Relaxed structures from a DFT study of Al in place of Hf paired with a vacancy of O at the 180° domain wall on (100) in polar orthorhombic (Pca21) Hf0.5Zr0.5O2

They can include metastable forms and reference structures, such as a clean host or a free molecule. Learned potentials proposed many of the starting structures, and made any amorphous part.

The defect with the wall at one place (AlHf31O127Zr32, charge +1), relaxed in r2SCAN+rVV10:
191
Lattice="5.0629 5.039 0 -5.0629 5.039 0 -0.0854 -0.0874 41.9046" pbc="T T T"
Hf -4.897 4.957 0.147
Hf 0.166 4.957 0.147
O -2.928 5.859 0.541
O 2.135 5.859 0.541
O -1.11 3.539 1.23
O -1.11 8.578 1.23
O 1.407 3.59 1.352
O 1.407 8.629 1.352
O -0.481 0.864 1.903
O -0.481 5.903 1.903
Zr -2.369 4.937 2.428
Zr 2.694 4.937 2.428
Hf 0.147 2.602 2.764
Hf 0.147 7.641 2.764
O -3.062 6.67 3.227
O 2.001 6.67 3.227
O -1.119 3.966 3.832
O 3.944 3.966 3.832
O -3.666 3.961 3.995
O 1.397 3.961 3.994
O -0.542 1.597 4.508
O -0.542 6.636 4.508
Zr -2.4 2.582 5.053
Zr -2.4 7.621 5.053
Hf -4.942 4.927 5.391
Hf 0.121 4.927 5.391
O -3.106 5.906 5.884
O 1.956 5.906 5.884
O -1.144 3.56 6.452
O -1.144 8.599 6.452
O 1.371 3.559 6.631
O 1.371 8.598 6.631
O -0.581 0.889 7.136
O -0.581 5.928 7.136
Zr -2.427 4.934 7.683
Zr 2.635 4.934 7.683
Hf 0.095 2.589 8.018
Hf 0.095 7.628 8.018
O -3.142 6.641 8.526
O 1.921 6.641 8.526
O -1.171 3.946 9.082
O 3.892 3.946 9.082
O -3.718 3.95 9.268
O 1.345 3.951 9.268
O -0.611 1.577 9.769
O -0.611 6.616 9.769
Zr -2.456 2.568 10.312
Zr -2.456 7.607 10.312
Hf 0.067 4.916 10.647
Hf 0.067 9.955 10.647
O -3.171 5.9 11.165
O 1.891 5.901 11.166
O -1.197 3.555 11.714
O -1.197 8.593 11.714
O 1.317 3.547 11.902
O 1.317 8.587 11.905
O -0.642 0.882 12.404
O -0.642 5.921 12.404
Zr -2.483 4.925 12.942
Zr 2.58 4.923 12.941
Hf 0.039 2.579 13.275
Hf 0.039 7.618 13.277
O -3.205 6.628 13.802
O 1.86 6.626 13.805
O -1.227 3.93 14.348
O 3.837 3.932 14.348
O -3.775 3.938 14.544
O 1.29 3.943 14.539
O -0.673 1.564 15.039
O -0.671 6.602 15.038
Zr -2.513 2.554 15.57
Zr 2.55 2.556 15.573
Hf 0.008 4.903 15.904
Hf 0.01 9.947 15.911
O -3.228 5.886 16.438
O 1.819 5.9 16.453
O -1.256 3.548 16.982
O -1.252 8.586 16.976
O 1.256 3.528 17.17
O 1.266 8.575 17.188
O -0.709 0.88 17.676
O -0.707 5.909 17.674
Zr -2.534 4.909 18.203
Zr 2.517 4.912 18.204
Hf -0.034 2.58 18.541
Hf -0.011 7.601 18.535
O -3.29 6.603 19.069
O 1.798 6.601 19.126
O -1.294 3.913 19.623
O 3.782 3.905 19.593
O -3.831 3.91 19.84
O 1.228 3.958 19.791
O -0.744 1.539 20.33
O -0.74 6.586 20.291
Zr 2.481 2.52 20.79
Zr -2.567 2.551 20.871
Hf -0.047 4.933 21.195
Hf -0.036 9.921 21.166
O -3.317 5.846 21.706
O 1.766 5.906 21.852
O -1.302 3.596 22.227
O -1.315 8.585 22.19
O 1.234 3.483 22.312
O 1.162 8.469 22.568
O -0.804 0.868 22.967
O -0.752 6.013 22.975
Zr 2.563 4.738 23.362
Zr -2.579 4.943 23.487
Al -0.035 7.541 23.628
Hf 0.008 2.568 23.738
O -3.2 6.717 24.284
O -1.251 3.879 24.803
O 1.282 4.03 24.848
O -1.148 8.577 24.797
O 0.927 6.662 24.976
O -3.697 4.257 25.111
O -0.504 1.656 25.507
Zr -2.515 2.617 26.041
Zr 2.473 2.605 26.039
Hf 0.112 5.025 26.268
Hf -0.143 9.902 26.308
O -1.717 5.964 26.598
O 2.717 5.653 26.676
O 1.191 3.481 27.386
O -1.268 3.631 27.498
O 1.243 8.44 27.476
O -1.282 8.635 27.553
O 0.698 0.889 27.875
O 0.537 5.876 28.066
Zr -2.568 4.889 28.584
Zr 2.428 4.914 28.631
Hf -0.041 2.567 28.922
Hf -0.048 7.614 28.97
O 3.187 6.635 29.331
O -1.932 6.635 29.366
O 1.185 3.926 29.99
O -3.848 3.973 29.995
O -1.31 3.918 30.135
O 3.745 3.908 30.167
O 0.612 1.543 30.617
O 0.653 6.59 30.654
Zr 2.463 2.544 31.233
Zr -2.581 2.566 31.233
Hf -0.061 4.897 31.573
Hf -0.061 9.935 31.571
O -1.899 5.866 32.025
O 3.159 5.875 32.02
O 1.19 3.518 32.6
O 1.196 8.554 32.604
O -1.321 3.53 32.773
O -1.324 8.569 32.78
O 0.62 0.863 33.283
O 0.609 5.892 33.294
Zr -2.601 4.891 33.865
Zr 2.46 4.892 33.861
Hf -0.077 2.549 34.202
Hf -0.079 7.588 34.2
O -1.924 6.619 34.664
O 3.142 6.619 34.662
O -3.885 3.919 35.234
O 1.179 3.917 35.233
O -1.337 3.919 35.397
O 3.725 3.919 35.4
O 0.58 1.553 35.944
O 0.58 6.593 35.946
Zr -2.618 2.546 36.49
Zr 2.446 2.546 36.49
Hf -0.097 4.885 36.828
Hf -0.098 9.923 36.829
O -1.972 5.827 37.277
O 3.091 5.828 37.278
O 1.172 3.531 37.872
O 1.172 8.57 37.872
O -1.342 3.488 37.998
O -1.342 8.527 37.999
O 0.472 0.797 38.634
O 0.472 5.836 38.634
Zr -2.62 4.889 39.107
Zr 2.443 4.889 39.108
Hf -0.138 2.559 39.439
Hf -0.138 7.598 39.439
O -2.243 6.745 39.801
O 2.82 6.745 39.801
O -3.812 3.783 40.557
O 1.251 3.783 40.557
O -1.266 4.109 40.573
O 3.797 4.109 40.573
O -0.242 1.672 41.291
O -0.242 6.711 41.292
Zr -2.428 2.531 41.724
Zr -2.428 7.57 41.724

The defect with the wall at one place (AlHf31O127Zr32, charge +1), relaxed in r2SCAN+rVV10:
191
Lattice="5.0629 5.039 0 -5.0629 5.039 0 -0.0854 -0.0874 41.9046" pbc="T T T"
Hf -4.926 4.935 0.156
Hf 0.137 4.935 0.156
O -2.804 5.781 0.574
O 2.259 5.781 0.574
O -1.206 3.428 1.241
O -1.207 8.467 1.241
O 1.309 3.591 1.354
O 1.309 8.63 1.354
O -0.455 0.8 1.909
O -0.455 5.839 1.909
Zr -2.401 4.904 2.439
Zr 2.662 4.904 2.439
Hf 0.084 2.567 2.772
Hf 0.085 7.606 2.772
O -3.092 6.65 3.224
O 1.971 6.65 3.224
O -1.159 3.938 3.849
O 3.904 3.938 3.849
O -3.712 3.927 3.995
O 1.351 3.927 3.995
O -0.59 1.562 4.509
O -0.59 6.601 4.509
Zr -2.448 2.553 5.056
Zr -2.448 7.592 5.056
Hf 0.08 4.894 5.396
Hf 0.079 9.933 5.396
O -3.148 5.875 5.886
O 1.914 5.875 5.886
O -1.186 3.529 6.459
O -1.186 8.568 6.459
O 1.33 3.53 6.634
O 1.33 8.569 6.634
O -0.62 0.86 7.141
O -0.62 5.899 7.141
Zr -2.467 4.906 7.686
Zr 2.596 4.906 7.686
Hf 0.055 2.561 8.022
Hf 0.055 7.6 8.022
O -3.179 6.616 8.529
O 1.884 6.616 8.529
O -1.208 3.922 9.087
O 3.855 3.922 9.086
O -3.756 3.925 9.27
O 1.307 3.926 9.27
O -0.647 1.553 9.774
O -0.647 6.592 9.773
Zr -2.492 2.546 10.315
Zr -2.492 7.585 10.314
Hf 0.032 4.893 10.65
Hf 0.032 9.932 10.65
O -3.205 5.878 11.168
O 1.857 5.878 11.168
O -1.231 3.533 11.718
O -1.231 8.572 11.717
O 1.284 3.526 11.904
O 1.284 8.566 11.907
O -0.673 0.862 12.407
O -0.674 5.9 12.408
Zr -2.515 4.907 12.944
Zr 2.548 4.904 12.944
Hf 0.008 2.559 13.277
Hf 0.007 7.599 13.28
O -3.234 6.611 13.805
O 1.831 6.609 13.807
O -1.256 3.914 14.351
O 3.808 3.916 14.35
O -3.804 3.922 14.546
O 1.261 3.927 14.54
O -0.701 1.548 15.043
O -0.7 6.586 15.041
Zr -2.541 2.54 15.572
Zr 2.523 2.542 15.575
Hf -0.018 4.888 15.906
Hf -0.016 9.933 15.913
O -3.253 5.872 16.44
O 1.793 5.887 16.455
O -1.282 3.535 16.984
O -1.277 8.573 16.978
O 1.232 3.515 17.171
O 1.241 8.563 17.189
O -0.733 0.869 17.678
O -0.73 5.897 17.677
Zr -2.558 4.899 18.204
Zr 2.493 4.902 18.206
Hf -0.057 2.569 18.542
Hf -0.033 7.59 18.537
O -3.311 6.594 19.071
O 1.778 6.593 19.128
O -1.314 3.905 19.625
O 3.761 3.898 19.594
O -3.851 3.902 19.841
O 1.207 3.951 19.791
O -0.763 1.532 20.333
O -0.76 6.579 20.293
Zr 2.462 2.515 20.79
Zr -2.585 2.547 20.873
Hf -0.064 4.927 21.197
Hf -0.052 9.915 21.168
O -3.334 5.841 21.707
O 1.749 5.901 21.853
O -1.319 3.592 22.229
O -1.332 8.58 22.191
O 1.218 3.479 22.312
O 1.146 8.466 22.57
O -0.819 0.866 22.972
O -0.765 6.01 22.978
Zr 2.548 4.735 23.362
Zr -2.593 4.942 23.488
Al -0.05 7.539 23.631
Hf -0.006 2.567 23.74
O -3.211 6.718 24.285
O -1.264 3.88 24.803
O 1.269 4.031 24.849
O -1.161 8.578 24.798
O 0.914 6.665 24.98
O -3.71 4.258 25.111
O -0.511 1.662 25.512
Zr -2.524 2.621 26.044
Zr 2.46 2.609 26.041
Hf 0.102 5.032 26.267
Hf -0.151 9.906 26.308
O -1.727 5.969 26.598
O 2.709 5.658 26.674
O 1.183 3.491 27.388
O -1.275 3.638 27.498
O 1.236 8.45 27.477
O -1.29 8.641 27.553
O 0.694 0.899 27.873
O 0.53 5.886 28.064
Zr -2.572 4.901 28.584
Zr 2.423 4.924 28.631
Hf -0.045 2.577 28.921
Hf -0.053 7.624 28.97
O 3.183 6.646 29.33
O -1.935 6.646 29.366
O 1.182 3.939 29.989
O -3.851 3.986 29.995
O -1.312 3.93 30.135
O 3.743 3.92 30.167
O 0.612 1.556 30.615
O 0.654 6.603 30.652
Zr -2.582 2.581 31.233
Zr 2.461 2.558 31.233
Hf -0.06 4.912 31.572
Hf -0.06 9.949 31.57
O -1.895 5.884 32.025
O 3.162 5.892 32.02
O 1.191 3.536 32.599
O 1.198 8.571 32.604
O -1.32 3.547 32.775
O -1.324 8.587 32.782
O 0.627 0.882 33.276
O 0.615 5.911 33.288
Zr -2.597 4.911 33.865
Zr 2.464 4.912 33.861
Hf -0.071 2.567 34.2
Hf -0.073 7.607 34.198
O -1.911 6.634 34.667
O 3.154 6.634 34.665
O -3.879 3.94 35.232
O 1.185 3.938 35.232
O -1.331 3.938 35.403
O 3.731 3.938 35.406
O 0.603 1.565 35.927
O 0.603 6.606 35.93
Zr -2.611 2.567 36.489
Zr 2.453 2.568 36.489
Hf -0.08 4.909 36.83
Hf -0.081 9.947 36.83
O -1.93 5.874 37.3
O 3.132 5.875 37.3
O 1.176 3.543 37.87
O 1.176 8.582 37.87
O -1.346 3.524 38.011
O -1.346 8.563 38.012
O 0.551 0.844 38.595
O 0.55 5.882 38.596
Zr -2.598 4.902 39.111
Zr 2.464 4.902 39.111
Hf -0.122 2.571 39.448
Hf -0.122 7.609 39.448
O -2.078 6.706 39.896
O 2.985 6.706 39.896
O -3.823 3.853 40.513
O 1.24 3.853 40.513
O -1.279 4.063 40.617
O 3.784 4.063 40.617
O 0.214 1.656 41.252
O 0.214 6.695 41.252
Zr -2.62 2.519 41.731
Zr 2.443 2.519 41.731

The defect with the wall at one place (AlHf31O127Zr32, charge +1), relaxed in r2SCAN+rVV10:
191
Lattice="5.0629 5.039 0 -5.0629 5.039 0 -0.0854 -0.0874 41.9046" pbc="T T T"
Hf -4.947 4.924 0.157
Hf 0.116 4.923 0.157
O -2.823 5.777 0.571
O 2.24 5.778 0.571
O -1.214 3.427 1.238
O -1.214 8.466 1.237
O 1.302 3.584 1.351
O 1.302 8.623 1.351
O -0.463 0.799 1.909
O -0.464 5.838 1.908
Zr -2.404 4.902 2.441
Zr 2.659 4.902 2.44
Hf 0.087 2.563 2.775
Hf 0.086 7.602 2.774
O -3.087 6.65 3.223
O 1.976 6.65 3.223
O -1.15 3.941 3.845
O 3.912 3.941 3.845
O -3.703 3.927 3.991
O 1.36 3.927 3.991
O -0.577 1.564 4.51
O -0.577 6.603 4.51
Zr -2.43 2.561 5.058
Zr -2.43 7.6 5.058
Hf 0.101 4.9 5.398
Hf 0.101 9.939 5.398
O -3.123 5.88 5.884
O 1.94 5.88 5.884
O -1.157 3.534 6.456
O -1.157 8.573 6.456
O 1.36 3.538 6.63
O 1.36 8.577 6.63
O -0.585 0.869 7.141
O -0.585 5.908 7.141
Zr -2.43 4.915 7.687
Zr 2.632 4.915 7.688
Hf 0.097 2.569 8.023
Hf 0.097 7.607 8.023
O -3.131 6.63 8.527
O 1.932 6.629 8.527
O -1.158 3.937 9.083
O 3.905 3.937 9.083
O -3.705 3.938 9.265
O 1.358 3.938 9.265
O -0.592 1.567 9.773
O -0.592 6.606 9.773
Zr -2.433 2.566 10.316
Zr -2.433 7.605 10.316
Hf -4.967 4.911 10.651
Hf 0.096 4.911 10.651
O -3.138 5.894 11.165
O 1.925 5.894 11.165
O -1.161 3.55 11.715
O -1.161 8.589 11.714
O 1.356 3.547 11.901
O 1.356 8.585 11.9
O -0.596 0.882 12.407
O -0.596 5.92 12.407
Zr -2.437 4.925 12.945
Zr 2.627 4.926 12.945
Hf 0.092 2.579 13.279
Hf 0.092 7.617 13.28
O -3.143 6.636 13.802
O 1.921 6.635 13.804
O -1.163 3.943 14.349
O 3.9 3.942 14.345
O -3.71 3.95 14.534
O 1.353 3.949 14.537
O -0.603 1.576 15.041
O -0.602 6.613 15.043
Zr -2.439 2.575 15.574
Zr -2.44 7.612 15.573
Hf -4.975 4.922 15.908
Hf 0.088 4.917 15.91
O -3.149 5.905 16.439
O 1.911 5.909 16.445
O -1.168 3.561 16.986
O -1.168 8.603 16.974
O 1.35 3.556 17.176
O 1.351 8.59 17.167
O -0.607 0.895 17.677
O -0.609 5.929 17.676
Zr -2.446 4.938 18.204
Zr 2.617 4.934 18.203
Hf 0.082 7.624 18.526
Hf 0.084 2.59 18.551
O -3.153 6.645 19.082
O 1.897 6.63 19.097
O 3.888 3.935 19.592
O -1.173 3.957 19.626
O -3.716 3.96 19.788
O 1.345 3.965 19.828
O -0.636 1.574 20.301
O -0.602 6.63 20.315
Zr -2.454 2.587 20.825
Zr -2.438 7.621 20.849
Hf -5.001 4.904 21.142
Hf 0.084 4.953 21.198
O -3.203 5.912 21.718
O 1.92 5.915 21.78
O -1.171 3.586 22.24
O -1.199 8.657 22.219
O 1.354 3.581 22.444
O 1.288 8.533 22.423
O -0.622 0.91 22.907
O -0.667 6.04 22.954
Zr -2.452 4.933 23.418
Zr 2.66 4.97 23.471
Al 0.134 7.574 23.506
Hf 0.159 2.563 23.755
O -3.166 6.615 24.377
O 1.499 6.598 24.405
O -1.027 3.946 24.847
O -0.901 8.384 24.851
O 1.54 3.942 25.035
O -3.552 4.086 25.007
O -0.892 1.367 25.368
Zr -2.534 2.573 25.986
Zr -2.422 7.557 26.159
Hf 0.058 9.891 26.28
Hf 0.184 4.807 26.373
O -3.354 5.93 26.901
O 1.828 5.938 26.956
O -1.263 8.757 27.425
O 1.296 3.548 27.548
O -1.198 3.632 27.451
O -0.809 6.244 27.479
O 1.278 8.559 27.516
O -0.637 0.917 28.178
Zr -2.561 4.912 28.592
Zr 2.559 5.014 28.701
Hf -0.026 7.691 28.936
Hf 0.099 2.578 28.985
O -2.915 6.786 29.307
O 1.939 6.778 29.465
O -1.347 3.808 30.047
O 3.735 3.898 30.079
O -3.908 4.129 30.064
O 1.181 4.158 30.12
O -0.414 6.594 30.557
O 0.147 1.73 30.833
Zr 2.433 2.521 31.239
Zr -2.627 2.623 31.284
Hf -0.19 4.856 31.582
Hf 4.927 4.928 31.596
O -2.288 5.719 32.002
O 2.95 5.833 31.961
O 1.123 8.481 32.623
O 1.157 3.446 32.669
O -1.374 8.573 32.75
O -1.366 3.546 32.783
O 0.479 5.887 33.221
O 0.428 0.768 33.379
Zr 2.385 4.874 33.844
Zr -2.705 4.891 33.898
Hf -0.132 2.543 34.215
Hf -0.145 7.586 34.204
O -2.004 6.625 34.637
O 3.037 6.631 34.635
O -3.956 3.908 35.259
O 1.117 3.937 35.251
O -1.398 3.909 35.404
O 3.663 3.918 35.389
O 0.538 1.556 35.945
O 0.521 6.578 35.913
Zr -2.674 2.537 36.487
Zr 2.394 2.555 36.494
Hf -0.137 4.88 36.834
Hf -0.137 9.922 36.835
O 3.073 5.846 37.288
O -1.992 5.853 37.286
O 1.129 3.521 37.88
O 1.126 8.558 37.874
O -1.395 3.502 38.008
O -1.393 8.543 38.007
O 0.496 0.819 38.596
O 0.502 5.864 38.588
Zr -2.64 4.886 39.111
Zr 2.424 4.887 39.115
Hf -0.16 2.554 39.45
Hf -0.158 7.594 39.45
O -2.12 6.693 39.887
O 2.942 6.693 39.888
O -3.852 3.837 40.515
O 1.211 3.838 40.516
O -1.308 4.052 40.612
O 3.755 4.051 40.612
O 0.17 6.68 41.249
O 0.168 1.643 41.252
Zr -2.633 2.513 41.734
Zr 2.429 2.512 41.733
